Relaxed structures: Fm-3m Li2Te(111) on Fm-3m Mg2Sn(111)

1 cell of Li2Te(111) on 1 of Mg2Sn(111), with [01-1] along [10-1]; the film is strained by +3.9% and +3.9% in the plane and −1.6% along its normal. The learned potential PET-MAD placed the film on the substrate, for up to three pairs of terminations. DFT then relaxed up to 6 Å on each side of the interface, with the rest of the substrate held and the rest of the film rigid, and the same atoms of each slab alone.

The interface (10 Li, 12 Mg, 6 Sn and 5 Te atoms), relaxed in r2SCAN+rVV10:
33
Lattice="4.7641 0 0 -2.382 4.1258 0 0 0 53.76" pbc="T T F"
Mg -2.38 4.125 7.263
Sn 2.382 1.374 7.913
Mg 0.003 2.749 9.002
Mg 2.385 1.374 10.886
Sn 0 2.751 11.892
Mg 0 0 12.864
Mg 0 2.751 14.809
Sn 0 0 15.781
Mg 2.382 1.375 16.754
Mg 0 0 18.699
Sn 2.382 1.375 19.671
Mg 0 2.751 20.644
Mg 2.382 1.375 22.589
Sn 0 2.751 23.561
Mg 0.004 0 24.546
Mg 0.008 2.758 26.468
Sn 0.012 0.006 27.473
Mg 2.398 1.381 28.335
Li 0.023 0.009 30.301
Te 2.405 1.386 31.269
Li 0.024 2.762 32.129
Li 2.41 1.386 34.073
Te 0.027 2.763 34.931
Li 0.026 0.012 35.831
Li 0.026 2.763 37.727
Te 0.026 0.013 38.621
Li 2.408 1.387 39.514
Li 0.026 0.013 41.411
Te 2.408 1.388 42.305
Li 0.026 2.76 43.196
Li 2.408 1.397 45.075
Te 0.027 2.767 45.986
Li 0.027 0.02 46.557

The strained slab of Fm-3m Li2Te(111) alone (10 Li and 5 Te atoms), relaxed in r2SCAN+rVV10:
15
Lattice="4.7641 0 0 -2.382 4.1258 0 0 0 30.24" pbc="T T F"
Li 0.045 0.009 7.158
Te 2.425 1.385 7.716
Li 0.042 2.76 8.662
Li 2.419 1.385 10.527
Te 0.036 2.76 11.43
Li 0.032 0.013 12.311
Li 0.033 2.764 14.207
Te 0.033 0.013 15.101
Li 2.414 1.388 15.994
Li 0.033 0.013 17.891
Te 2.415 1.389 18.785
Li 0.032 2.761 19.676
Li 2.414 1.397 21.555
Te 0.034 2.768 22.465
Li 0.033 0.02 23.037
